Relaxed structures from a DFT study of interstitial C near the interface of SiO2 on the polar faces of 4H-SiC

They can include metastable forms and reference structures, such as a clean host or a free molecule. Learned potentials proposed many of the starting structures, and made any amorphous part.

A periodic cell (C92H8O63Si120, charge -2), relaxed in r2SCAN:
283
Lattice="11.0972 0 0 -0.4268 11.089 0 -0.8096 0.6209 25.9901" pbc="T T T"
C 4.059 4.647 0.477
C 4.933 1.646 0.634
C 3.167 7.64 0.602
C 7.961 1.055 0.721
C 1.886 2.398 0.744
C 0.973 5.315 0.712
C 6.158 6.877 0.678
C 8.277 9.04 0.69
C 2.318 10.577 0.744
C 10.852 0.125 0.753
C 10.013 3.067 0.771
C 7.035 3.906 0.757
C 9.186 6.083 0.796
C 0.185 8.305 0.784
C 5.303 9.832 0.768
Si 3.627 2.914 1.221
Si 2.756 5.868 1.154
Si 6.598 2.192 1.335
Si 5.738 5.144 1.275
Si 7.855 7.335 1.338
Si 4.877 8.1 1.315
Si 1.898 8.834 1.328
Si 7.034 10.336 1.259
Si 1.461 0.678 1.369
Si 0.607 3.595 1.372
Si 8.74 4.335 1.377
Si -0.222 6.601 1.421
Si 9.985 9.514 1.367
Si 4.035 11.058 1.353
Si 9.634 1.38 1.484
C 3.628 2.92 3.144
C 2.759 5.864 3.105
C 1.476 0.69 3.244
C 6.602 2.174 3.217
C 0.626 3.631 3.245
C 8.743 4.379 3.244
C 5.735 5.132 3.174
C 7.883 7.339 3.216
C 4.885 8.091 3.196
C 1.913 8.826 3.212
C 10.008 9.541 3.243
C 7.042 10.333 3.174
C 4.042 11.057 3.225
C 9.609 1.409 3.313
C -0.213 6.593 3.27
Si 3.193 1.202 3.847
Si 5.318 3.41 3.832
Si 2.349 4.148 3.811
Si 7.446 5.616 3.845
Si 4.457 6.362 3.813
Si 1.506 7.093 3.841
Si 6.6 8.592 3.826
Si 6.181 0.452 3.85
Si 0.218 1.919 3.911
Si 8.308 2.656 3.88
Si 10.454 4.867 3.883
Si 9.591 7.825 3.88
Si 3.616 9.327 3.854
Si 0.628 10.048 3.87
Si 8.735 10.773 3.889
C 6.187 0.447 5.735
C 3.199 1.202 5.741
C 5.327 3.409 5.726
C 2.356 4.154 5.715
C 7.456 5.623 5.731
C 4.468 6.369 5.712
C 1.508 7.1 5.729
C 6.605 8.592 5.719
C 3.623 9.33 5.74
C 0.214 1.928 5.777
C 8.313 2.662 5.753
C 10.457 4.878 5.754
C 9.6 7.834 5.754
C 0.637 10.057 5.756
C 8.739 10.784 5.762
Si 1.496 0.699 6.396
Si 9.595 1.426 6.384
Si 6.604 2.17 6.372
Si 3.626 2.924 6.381
Si 0.655 3.66 6.382
Si 8.744 4.391 6.373
Si 5.745 5.139 6.36
Si 2.777 5.871 6.381
Si -0.2 6.606 6.371
Si 7.881 7.355 6.362
Si 4.9 8.093 6.368
Si 1.924 8.825 6.384
Si 10.026 9.561 6.394
Si 7.031 10.307 6.39
Si 4.054 11.055 6.381
C 9.599 1.43 8.247
C 6.609 2.168 8.244
C 8.754 4.395 8.241
C 5.748 5.146 8.233
C -0.189 6.616 8.234
C 7.885 7.366 8.227
C 1.497 0.709 8.27
C 3.633 2.926 8.267
C 0.664 3.667 8.251
C 2.778 5.874 8.268
C 4.908 8.094 8.251
C 1.93 8.83 8.261
C 10.031 9.572 8.264
C 7.037 10.315 8.271
C 4.059 11.058 8.262
Si 7.018 3.9 8.849
Si 9.191 6.153 8.84
Si -0.215 0.214 8.908
Si 7.898 0.955 8.915
Si 4.908 1.696 8.923
Si 1.931 2.441 8.926
Si 10.062 3.146 8.861
Si 4.055 4.649 8.93
Si 1.075 5.387 8.932
Si 6.188 6.864 8.895
Si 3.21 7.595 8.924
Si 0.219 8.336 8.9
Si 8.32 9.081 8.903
Si 5.331 9.816 8.915
Si 2.352 10.563 8.902
C 10.08 3.138 10.716
C 7.018 3.899 10.696
C 9.202 6.166 10.677
C 7.909 0.963 10.816
C 4.918 1.707 10.821
C 1.934 2.455 10.819
C 4.064 4.657 10.825
C 1.077 5.39 10.831
C 6.198 6.864 10.78
C 3.219 7.597 10.812
C 0.217 8.341 10.765
C 8.322 9.084 10.786
C 5.336 9.818 10.805
C 2.354 10.573 10.765
C -0.642 11.317 10.789
Si 8.769 4.409 11.126
Si 1.504 0.717 11.406
Si 6.639 2.21 11.449
Si 5.792 5.139 11.429
Si 7.915 7.336 11.403
Si 1.917 8.832 11.413
Si 10.044 9.58 11.4
Si 7.046 10.316 11.436
Si 4.052 11.062 11.428
Si 9.62 1.468 11.465
Si 3.635 2.945 11.493
Si 0.635 3.672 11.484
Si 2.782 5.887 11.519
Si -0.21 6.626 11.463
Si 4.927 8.083 11.471
C 8.793 4.401 12.847
C 1.918 8.857 13.221
C 1.506 0.724 13.255
C 5.838 5.136 13.31
C -0.222 6.624 13.331
C 7.929 7.322 13.29
C 10.046 9.605 13.259
C 7.053 10.322 13.316
C 4.074 11.08 13.3
C 9.621 1.495 13.443
C 6.667 2.223 13.374
C 3.626 2.947 13.425
C 0.602 3.671 13.434
C 2.819 5.875 13.402
C 4.948 8.09 13.391
Si 7.664 5.489 13.815
Si 9.651 7.851 13.849
Si 6.197 0.472 13.931
Si 3.2 1.187 13.933
Si 8.403 2.939 13.89
Si 10.262 4.9 13.883
Si 6.674 8.565 13.948
Si 3.595 9.338 13.872
Si 0.675 10.062 13.855
Si 8.764 10.813 13.932
Si 0.269 1.913 14.018
Si 5.379 3.446 13.958
Si 2.305 4.216 14.05
Si 4.528 6.361 14.033
Si 1.646 7.171 14.319
C 8.751 4.461 15.163
H 1.038 6.234 15.366
O 6.043 0.42 15.546
O 9.545 7.988 15.485
O 3.334 9.338 15.472
O 0.651 10.244 15.498
O 2.991 1.064 15.567
O 5.521 3.548 15.605
O 4.882 6.08 15.641
C 2.64 8.026 15.631
O 6.984 8.599 15.586
O 8.734 10.55 15.569
O 0.474 1.664 15.685
O 2.203 4.211 15.703
Si 8.482 9.032 16.119
Si 1.593 0.52 16.207
H 8.719 4.494 16.249
Si 5.192 4.804 16.578
Si 6.132 0.622 17.127
H 10.423 1.697 17.083
Si 2.373 4.758 17.216
O 7.416 1.586 17.364
Si 2.713 7.778 17.371
O 3.931 4.404 17.527
O 4.849 1.425 17.738
O 6.293 5.121 17.728
O 2.148 6.276 17.691
O 8.703 8.949 17.699
O 5.821 10.241 17.823
O 1.333 11.355 17.804
O 10.017 1.468 17.935
O 4.27 7.966 17.922
O 1.475 3.914 18.277
O 1.842 8.795 18.346
Si 8.591 2.056 18.358
O 8.685 3.688 18.462
Si 5.399 8.868 18.604
O 8.922 6.436 18.708
O 6.699 7.937 18.927
Si 8.317 7.942 18.896
Si 1.436 10.207 18.979
Si 4.621 2.054 19.212
Si 5.904 4.886 19.315
Si 8.712 4.991 19.433
O 5.532 3.328 19.539
O 3.076 2.342 19.577
Si 1.868 3.379 19.748
O -0.017 10.141 19.699
O 8.184 1.394 19.783
H 4.863 5.775 19.822
O 4.851 9.326 20.061
O 5.132 0.913 20.227
O 7.273 5.107 20.172
O 8.957 8.59 20.236
O 2.519 10.56 20.179
O 0.534 2.709 20.389
O 9.882 4.741 20.527
Si 4.075 10.588 20.667
O 2.332 4.535 20.84
Si 10.011 9.681 20.804
Si 8.615 1.13 21.3
Si -0.542 3.497 21.322
O 9.174 10.937 21.399
O 1.046 6.654 21.73
O 9.421 2.458 21.791
O -0.273 8.977 22.028
Si 1.607 5.185 22.139
O 7.282 0.908 22.21
O 4.483 10.574 22.248
O 0.347 4.196 22.517
Si 0.195 7.613 22.715
Si 5.569 11.473 23.056
O 9.967 6.778 23.18
O 2.52 5.448 23.464
O 5.166 1.525 23.815
O 1.155 7.92 23.997
O 8.817 4.473 24.096
O 4.16 3.705 24.224
O 9.776 2.052 24.328
O 5.062 6.012 24.279
O 3.934 8.207 24.252
O 6.68 8.253 24.265
O 2.374 10.136 24.32
O 8.697 10.397 24.329
O 6.142 10.652 24.318
O -0.009 11.243 24.323
O 2.594 1.619 24.367
Si 9.592 5.881 24.459
Si 3.673 5.175 24.575
Si 4.065 2.209 24.744
Si 2.434 8.577 24.74
Si 5.315 7.529 24.801
Si 7.311 9.681 24.83
Si 1.49 11.339 24.894
Si 9.629 11.64 24.883
Si 8.793 3.136 25.039
O 7.437 2.158 25.309
O -0.089 5.676 25.271
O 8.56 6.784 25.337
H 0.993 3.032 25.64
H 6.258 4.513 25.653
H -0.645 8.88 25.679
H 4.46 10.467 25.667

A periodic cell (C92H8O63Si120, charge +2), relaxed in HSE06:
283
Lattice="11.0972 0 0 -0.4268 11.089 0 -0.8096 0.6209 25.9901" pbc="T T T"
C 4.053 4.644 0.504
C 3.167 7.63 0.63
C 7.963 1.05 0.739
C 4.92 1.65 0.677
C 0.969 5.305 0.729
C 6.156 6.868 0.704
C 8.275 9.031 0.717
C 10.851 0.117 0.782
C 1.885 2.388 0.773
C 10.014 3.057 0.803
C 7.032 3.895 0.78
C 9.185 6.071 0.812
C 0.184 8.294 0.813
C 5.303 9.826 0.791
C 2.317 10.565 0.772
Si 3.62 2.912 1.246
Si 2.751 5.86 1.171
Si 5.735 5.135 1.286
Si 4.876 8.092 1.33
Si 1.896 8.824 1.346
Si 7.036 10.331 1.273
Si 1.46 0.668 1.387
Si 6.596 2.182 1.352
Si 0.606 3.585 1.391
Si 8.737 4.324 1.392
Si -0.225 6.589 1.438
Si 7.854 7.323 1.351
Si 9.983 9.503 1.383
Si 4.032 11.05 1.369
Si 9.633 1.369 1.506
C 2.757 5.849 3.126
C 6.602 2.158 3.24
C 3.624 2.908 3.171
C 5.734 5.117 3.193
C 7.883 7.323 3.237
C 4.885 8.078 3.217
C 1.913 8.81 3.236
C 7.042 10.318 3.194
C 4.041 11.043 3.249
C 1.476 0.674 3.268
C 9.609 1.394 3.341
C 0.625 3.616 3.27
C 8.741 4.363 3.267
C -0.214 6.577 3.294
C 10.007 9.526 3.266
Si 5.318 3.394 3.834
Si 2.347 4.134 3.816
Si 7.444 5.599 3.846
Si 4.456 6.346 3.812
Si 1.506 7.077 3.842
Si 6.601 8.577 3.825
Si 6.18 0.435 3.854
Si 3.192 1.187 3.85
Si 0.218 1.902 3.916
Si 8.306 2.639 3.885
Si 10.451 4.849 3.886
Si 9.589 7.809 3.881
Si 3.616 9.313 3.856
Si 0.627 10.032 3.873
Si 8.734 10.756 3.893
C 5.327 3.387 5.74
C 2.356 4.132 5.731
C 7.456 5.601 5.744
C 4.469 6.348 5.723
C 1.509 7.079 5.744
C 6.607 8.572 5.731
C 6.186 0.424 5.75
C 3.198 1.18 5.757
C 0.214 1.904 5.794
C 8.312 2.639 5.77
C 10.456 4.855 5.77
C 9.6 7.813 5.768
C 3.623 9.31 5.756
C 0.636 10.036 5.772
C 8.739 10.761 5.777
Si 5.745 5.116 6.343
Si 7.881 7.333 6.345
Si 4.903 8.072 6.347
Si 1.496 0.676 6.385
Si 9.594 1.402 6.371
Si 6.603 2.146 6.361
Si 3.627 2.901 6.366
Si 0.654 3.634 6.365
Si 8.742 4.368 6.36
Si 2.779 5.848 6.361
Si -0.201 6.584 6.351
Si 1.923 8.805 6.366
Si 10.026 9.539 6.381
Si 7.032 10.285 6.378
Si 4.054 11.035 6.369
C 5.75 5.118 8.236
C -0.19 6.588 8.239
C 7.888 7.339 8.232
C 1.498 0.681 8.283
C 9.598 1.399 8.252
C 6.606 2.138 8.252
C 3.633 2.896 8.274
C 0.665 3.634 8.253
C 8.754 4.366 8.252
C 2.781 5.846 8.272
C 4.913 8.07 8.252
C 1.929 8.805 8.269
C 10.032 9.544 8.275
C 7.039 10.289 8.278
C 4.059 11.033 8.275
Si 10.061 3.111 8.835
Si 7.016 3.866 8.824
Si 9.187 6.121 8.807
Si 7.896 0.928 8.899
Si 4.909 1.67 8.907
Si 1.933 2.41 8.904
Si 4.062 4.613 8.89
Si 1.073 5.35 8.881
Si 6.192 6.835 8.861
Si 3.216 7.572 8.871
Si 0.216 8.309 8.866
Si 8.319 9.055 8.883
Si 5.336 9.794 8.888
Si 2.354 10.537 8.876
Si -0.644 11.275 8.889
C 10.078 3.097 10.705
C 7.014 3.86 10.687
C 9.193 6.126 10.674
C 7.904 0.934 10.82
C 4.913 1.68 10.839
C 1.936 2.418 10.822
C 4.076 4.611 10.816
C 1.078 5.344 10.812
C 6.205 6.83 10.766
C 3.226 7.571 10.791
C 0.219 8.303 10.775
C 8.323 9.053 10.787
C 5.34 9.794 10.8
C 2.358 10.544 10.777
C -0.642 11.281 10.791
Si 8.763 4.356 11.088
Si -0.229 6.567 11.345
Si 1.929 8.816 11.314
Si 1.495 0.687 11.383
Si 9.612 1.43 11.444
Si 6.636 2.178 11.44
Si 0.625 3.613 11.443
Si 5.808 5.102 11.383
Si 2.803 5.837 11.376
Si 7.916 7.31 11.371
Si 4.949 8.058 11.397
Si 10.034 9.554 11.374
Si 7.05 10.292 11.418
Si 4.064 11.038 11.4
Si 3.627 2.907 11.485
C 8.778 4.348 12.816
C 1.929 8.802 13.247
C 1.51 0.675 13.251
C 5.849 5.098 13.279
C 2.823 5.845 13.344
C 7.947 7.271 13.27
C 10.05 9.559 13.256
C 7.05 10.287 13.313
C 4.067 11.041 13.312
C 9.611 1.451 13.438
C 6.649 2.195 13.388
C 0.586 3.609 13.406
C -0.232 6.538 13.355
C 4.968 8.051 13.354
C 3.606 2.932 13.469
Si 1.495 7.052 13.538
Si 3.666 9.3 13.746
Si 7.678 5.442 13.796
Si 0.638 10.06 13.842
Si 3.187 1.157 13.95
Si 8.387 2.886 13.875
Si 10.226 4.766 13.862
Si 4.591 6.304 13.922
Si 9.622 7.835 13.858
Si 6.713 8.535 13.931
Si 8.752 10.777 13.933
Si 6.213 0.446 13.957
Si 0.252 1.851 14.003
Si 5.376 3.43 13.975
Si 2.249 4.175 14.042
C 8.753 4.41 15.14
O 9.564 7.948 15.486
H 1.825 8.136 15.467
O 3.544 9.175 15.507
O 0.78 10.136 15.502
O 6.034 0.397 15.564
O 2.993 0.972 15.58
O 5.512 3.667 15.601
O 1.927 4.508 15.639
O 4.67 6.166 15.566
O 6.997 8.542 15.562
O 8.754 10.488 15.557
O 0.476 1.575 15.663
C 2.638 8.556 16.076
Si 8.479 8.985 16.134
Si 1.584 0.479 16.24
H 8.736 4.446 16.225
Si 5.101 4.917 16.546
H 10.369 1.782 17.107
Si 6.137 0.641 17.155
Si 2.264 4.893 17.181
O 7.422 1.584 17.376
O 3.797 4.478 17.395
O 2.126 6.49 17.472
O 4.832 1.418 17.726
O 6.151 5.324 17.69
O 8.683 8.914 17.701
Si 2.714 7.935 17.837
O 5.809 10.243 17.825
O 1.319 11.274 17.816
O 10 1.536 17.96
O 4.275 8.018 18.152
O 1.384 4.167 18.3
Si 8.564 2.093 18.407
O 8.606 3.729 18.456
O 8.891 6.453 18.723
O 1.722 8.817 18.703
Si 5.451 8.98 18.774
Si 8.333 7.96 18.961
O 6.712 8.025 19.062
Si 4.559 2.14 19.159
Si 1.356 10.343 19.181
Si 5.84 4.992 19.294
O 2.996 2.462 19.39
O 5.463 3.432 19.372
Si 8.663 5.012 19.46
Si 1.828 3.508 19.734
O 8.171 1.428 19.821
H 4.784 5.843 19.833
O -0.093 10.337 19.837
O 7.203 5.169 20.142
O 4.83 9.513 20.143
O 9.014 8.616 20.25
O 5.048 1.084 20.259
O 0.513 2.803 20.338
O 2.487 10.717 20.28
O 9.814 4.755 20.55
O 2.341 4.613 20.828
Si 4.045 10.768 20.773
Si 9.966 9.733 20.925
Si -0.549 3.538 21.339
Si 8.581 1.178 21.359
O 9.055 10.931 21.488
O 1.032 6.696 21.738
O 9.453 2.468 21.802
O -0.284 9 22.084
O 7.239 1.021 22.246
Si 1.615 5.238 22.158
O 4.452 10.732 22.322
O 0.366 4.229 22.498
Si 0.185 7.623 22.766
O 9.969 6.773 23.215
Si 5.585 11.558 23.151
O 2.528 5.496 23.466
O 5.214 1.587 23.945
O 1.153 7.916 24.031
O 8.83 4.46 24.128
O 4.08 3.708 24.236
O 9.775 2.037 24.348
O 5.06 6.001 24.312
O 3.933 8.195 24.278
O 6.676 8.25 24.295
O 2.372 10.122 24.347
O 6.166 10.653 24.331
O 2.601 1.595 24.393
O 8.708 10.38 24.368
O -0.008 11.236 24.352
Si 9.59 5.872 24.494
Si 3.659 5.189 24.597
Si 4.038 2.229 24.799
Si 5.314 7.52 24.826
Si 2.437 8.569 24.77
Si 7.318 9.669 24.856
Si 1.49 11.324 24.921
Si 9.631 11.63 24.912
Si 8.804 3.122 25.07
O -0.096 5.672 25.309
O 7.463 2.136 25.357
O 8.558 6.769 25.372
H 0.996 3.017 25.669
H 6.255 4.502 25.675
H -0.645 8.872 25.709
H 4.46 10.459 25.69

A periodic cell (C92H8O63Si120, charge +2), relaxed in HSE06:
283
Lattice="11.0972 0 0 -0.4268 11.089 0 -0.8096 0.6209 25.9901" pbc="T T T"
C 4.057 4.636 0.51
C 3.167 7.624 0.627
C 7.966 1.043 0.742
C 4.922 1.643 0.68
C 0.972 5.299 0.733
C 6.157 6.861 0.707
C 8.275 9.025 0.717
C 10.855 0.11 0.784
C 1.889 2.381 0.78
C 10.018 3.048 0.805
C 7.036 3.888 0.785
C 9.187 6.064 0.818
C 0.186 8.287 0.818
C 5.308 9.82 0.793
C 2.319 10.558 0.778
Si 2.754 5.853 1.174
Si 3.624 2.905 1.252
Si 5.739 5.128 1.291
Si 4.878 8.085 1.33
Si 1.899 8.816 1.35
Si 7.039 10.324 1.277
Si 1.463 0.661 1.392
Si 6.6 2.175 1.356
Si 0.61 3.578 1.394
Si 8.742 4.316 1.397
Si -0.221 6.582 1.443
Si 7.856 7.316 1.354
Si 9.985 9.495 1.385
Si 4.036 11.043 1.373
Si 9.637 1.361 1.508
C 2.764 5.842 3.13
C 6.609 2.15 3.245
C 3.632 2.901 3.177
C 5.742 5.109 3.199
C 7.889 7.315 3.24
C 4.891 8.07 3.22
C 1.919 8.802 3.24
C 7.049 10.311 3.199
C 1.482 0.667 3.273
C 9.616 1.386 3.344
C 0.632 3.608 3.274
C 8.749 4.354 3.272
C -0.207 6.569 3.299
C 10.013 9.518 3.269
C 4.049 11.035 3.253
Si 5.325 3.386 3.84
Si 2.354 4.126 3.82
Si 4.464 6.339 3.816
Si 1.513 7.069 3.847
Si 6.608 8.569 3.829
Si 6.188 0.427 3.858
Si 3.2 1.179 3.855
Si 0.225 1.894 3.921
Si 8.314 2.631 3.89
Si 10.459 4.841 3.891
Si 7.452 5.592 3.851
Si 9.597 7.801 3.885
Si 3.623 9.305 3.86
Si 0.634 10.023 3.877
Si 8.742 10.748 3.897
C 5.338 3.379 5.746
C 2.366 4.123 5.735
C 4.479 6.339 5.728
C 1.519 7.069 5.748
C 6.618 8.563 5.736
C 6.198 0.416 5.756
C 3.209 1.171 5.762
C 0.225 1.896 5.8
C 8.324 2.631 5.776
C 10.467 4.846 5.776
C 7.468 5.593 5.751
C 9.611 7.804 5.774
C 3.635 9.301 5.76
C 0.647 10.027 5.777
C 8.751 10.753 5.782
Si 5.757 5.108 6.349
Si 1.507 0.668 6.389
Si 9.605 1.393 6.378
Si 6.614 2.137 6.367
Si 3.638 2.892 6.372
Si 0.666 3.626 6.371
Si 8.754 4.359 6.367
Si 2.789 5.839 6.366
Si -0.189 6.574 6.357
Si 7.893 7.325 6.353
Si 4.915 8.064 6.352
Si 1.935 8.795 6.37
Si 10.037 9.53 6.386
Si 7.044 10.276 6.384
Si 4.066 11.026 6.372
C 5.765 5.11 8.243
C -0.175 6.576 8.246
C 7.904 7.331 8.242
C 1.512 0.671 8.288
C 9.613 1.389 8.261
C 6.622 2.13 8.258
C 3.647 2.886 8.28
C 0.679 3.623 8.262
C 8.769 4.357 8.259
C 2.795 5.834 8.276
C 4.93 8.062 8.255
C 1.944 8.794 8.273
C 10.046 9.535 8.281
C 7.055 10.28 8.286
C 4.075 11.024 8.277
Si 10.076 3.101 8.844
Si 7.032 3.859 8.831
Si 9.203 6.112 8.817
Si 7.911 0.919 8.906
Si 4.925 1.661 8.912
Si 1.948 2.398 8.911
Si 4.077 4.604 8.896
Si 1.089 5.339 8.891
Si 6.208 6.827 8.871
Si 3.235 7.559 8.873
Si 0.229 8.297 8.869
Si 8.335 9.046 8.893
Si 5.351 9.784 8.894
Si 2.372 10.529 8.875
Si -0.627 11.264 8.896
C 10.097 3.085 10.715
C 7.034 3.854 10.693
C 9.212 6.117 10.685
C 7.922 0.925 10.828
C 4.932 1.672 10.84
C 1.955 2.402 10.836
C 4.094 4.602 10.822
C 1.096 5.329 10.828
C 6.224 6.825 10.777
C 3.25 7.554 10.786
C 0.235 8.289 10.774
C 8.345 9.045 10.805
C 5.359 9.786 10.805
C 2.381 10.531 10.772
C -0.62 11.268 10.806
Si 8.782 4.347 11.098
Si 1.954 8.797 11.292
Si 1.523 0.666 11.385
Si 9.63 1.419 11.45
Si 6.653 2.174 11.444
Si 5.827 5.096 11.391
Si 2.823 5.827 11.388
Si -0.21 6.556 11.361
Si 7.934 7.3 11.385
Si 4.965 8.054 11.412
Si 10.059 9.539 11.384
Si 7.067 10.285 11.428
Si 4.086 11.029 11.407
Si 3.65 2.898 11.488
Si 0.642 3.595 11.457
C 8.802 4.34 12.827
C 1.96 8.775 13.187
C 1.55 0.641 13.276
C 5.869 5.094 13.285
C 7.967 7.265 13.288
C 10.085 9.545 13.291
C 7.072 10.281 13.325
C 4.091 11.034 13.309
C 9.63 1.435 13.445
C 6.668 2.196 13.391
C 0.607 3.575 13.432
C 2.845 5.835 13.356
C -0.209 6.524 13.377
C 4.982 8.054 13.361
C 3.628 2.927 13.466
Si 1.522 7.046 13.566
Si 7.695 5.431 13.806
Si 3.671 9.292 13.803
Si 0.706 10.006 13.778
Si 8.404 2.877 13.882
Si 10.247 4.748 13.88
Si 4.616 6.311 13.933
Si 9.639 7.814 13.887
Si 6.719 8.529 13.939
Si 8.77 10.768 13.945
Si 6.228 0.449 13.958
Si 3.234 1.157 13.952
Si 0.273 1.801 14.007
Si 5.392 3.431 13.985
Si 2.272 4.164 14.05
C 8.768 4.394 15.153
H 1.684 8.042 15.437
O 3.336 9.277 15.44
O 9.575 7.955 15.515
O 6.041 0.456 15.563
O 3.032 1.038 15.601
O 5.484 3.67 15.614
O 1.937 4.481 15.643
O 4.73 6.185 15.567
O 7 8.55 15.57
O 1.099 9.973 15.581
O 8.782 10.487 15.571
O 0.471 1.37 15.66
C 2.147 8.919 15.944
H 8.748 4.429 16.238
Si 8.473 8.989 16.151
Si 1.693 0.486 16.306
Si 5.104 4.936 16.556
H 10.263 1.64 17.048
Si 6.127 0.731 17.15
Si 2.252 5.009 17.153
O 2.082 6.618 17.272
O 7.414 1.675 17.369
O 3.778 4.587 17.412
Si 2.525 8.123 17.647
O 4.822 1.517 17.712
O 6.158 5.292 17.713
O 8.645 8.941 17.719
O 5.806 10.351 17.834
O 4.113 8.243 17.887
O 1.342 11.251 17.864
O 9.986 1.591 17.965
O 1.371 4.34 18.311
Si 8.551 2.149 18.422
O 8.597 3.78 18.515
Si 5.318 9.045 18.655
O 8.791 6.513 18.773
O 1.626 8.799 18.777
Si 8.197 8.012 18.968
O 6.567 8.058 18.951
Si 4.484 2.184 19.158
O 2.909 2.504 19.32
Si 5.783 5.024 19.315
Si 1.282 10.32 19.253
O 5.363 3.478 19.453
Si 8.601 5.069 19.512
Si 1.788 3.592 19.707
O 8.153 1.459 19.822
H 4.739 5.926 19.791
O -0.202 10.347 19.823
O 4.676 9.508 20.046
O 4.93 1.09 20.238
O 7.133 5.193 20.186
O 0.448 2.91 20.286
O 8.822 8.7 20.276
O 2.375 10.721 20.374
O 9.75 4.845 20.613
O 2.345 4.627 20.847
Si 3.968 10.761 20.762
Si 9.864 9.751 20.93
Si -0.588 3.606 21.34
Si 8.554 1.226 21.366
O 9.027 10.983 21.532
O 1.029 6.71 21.747
O 9.426 2.52 21.798
O -0.359 8.98 22.044
O 7.204 1.071 22.239
Si 1.612 5.254 22.17
O 4.472 10.701 22.283
O 0.356 4.251 22.503
Si 0.16 7.635 22.757
Si 5.572 11.55 23.133
O 9.96 6.771 23.223
O 2.521 5.503 23.485
O 5.177 1.55 23.942
O 1.132 7.961 24.014
O 8.834 4.452 24.134
O 4.083 3.702 24.236
O 9.77 2.023 24.345
O 5.061 5.993 24.317
O 3.927 8.184 24.277
O 6.673 8.243 24.299
O 6.176 10.648 24.306
O 2.579 1.606 24.407
O 2.393 10.133 24.355
O 8.713 10.364 24.374
O -0.006 11.218 24.356
Si 9.591 5.866 24.5
Si 3.66 5.182 24.603
Si 4.026 2.224 24.803
Si 5.311 7.513 24.828
Si 2.433 8.573 24.763
Si 7.316 9.663 24.854
Si 1.49 11.322 24.927
Si 9.633 11.618 24.912
Si 8.805 3.112 25.071
O -0.091 5.673 25.311
O 7.458 2.132 25.359
O 8.556 6.759 25.378
H 1.002 3.011 25.676
H 6.26 4.495 25.68
H -0.641 8.862 25.713
H 4.466 10.456 25.691
